Relaxed point defects in ZrIrAs (Pnma)

Each is one defect in a periodic cell, named by the atoms that it adds and removes. Nearby atoms may have rearranged, and its site needn't be the most stable one. Unless it was free, the lattice is the bulk crystal's, which may come from another functional.

One interstitial He atom (As16HeIr16Zr16), relaxed in r2SCAN with the lattice free:
49
Lattice="6.6877 0 7.5803 6.6651 0 -7.5605 -6.6764 7.9623 -0.0099" pbc="T T T"
Zr 6.857 1.006 -6.202
He 2.112 4.976 -6.063
Zr 3.705 4.976 -5.064
As 1.636 7.007 -4.707
Ir 5.734 2.997 -4.306
Ir -0.97 6.952 -4.284
Ir 1.007 4.976 -3.421
Ir 7.612 1.002 -3.316
As 5.068 1 -2.881
As -1.631 4.976 -2.878
As 5.112 4.976 -2.787
Zr 3.196 2.979 -2.403
Zr -3.505 6.987 -2.412
Zr 3.196 6.973 -2.403
Zr -0.165 3.004 -1.418
Zr 6.523 2.973 -1.391
Zr -0.165 6.949 -1.418
As 1.724 4.976 -0.982
As 8.386 0.941 -0.938
As 1.709 1.049 -0.948
Ir 4.321 1.017 -0.498
Ir 10.998 0.973 -0.488
Ir -2.389 4.976 -0.466
Ir 4.264 4.976 -0.468
Ir -4.275 7.124 0.437
Ir 9.078 2.829 0.457
Ir 2.403 3.011 0.488
Ir 2.403 6.942 0.488
As -1.71 2.977 0.875
As 4.963 2.973 0.901
As -1.71 6.976 0.875
As 4.963 6.98 0.901
Zr 0.209 4.976 1.338
Zr 6.868 0.984 1.369
Zr 6.73 4.976 1.361
Zr 3.528 1.012 2.398
Zr 10.204 0.979 2.408
Zr 3.516 4.976 2.409
As 8.324 2.946 2.873
As 1.635 2.991 2.866
As 1.635 6.962 2.866
Ir 5.718 3.001 3.297
Ir -0.931 6.956 3.255
Ir 7.623 0.989 4.254
Ir 0.956 4.976 4.258
As 5.079 0.991 4.689
Zr 3.182 2.966 5.168
Zr -0.142 6.98 6.17
As 1.749 4.976 6.636
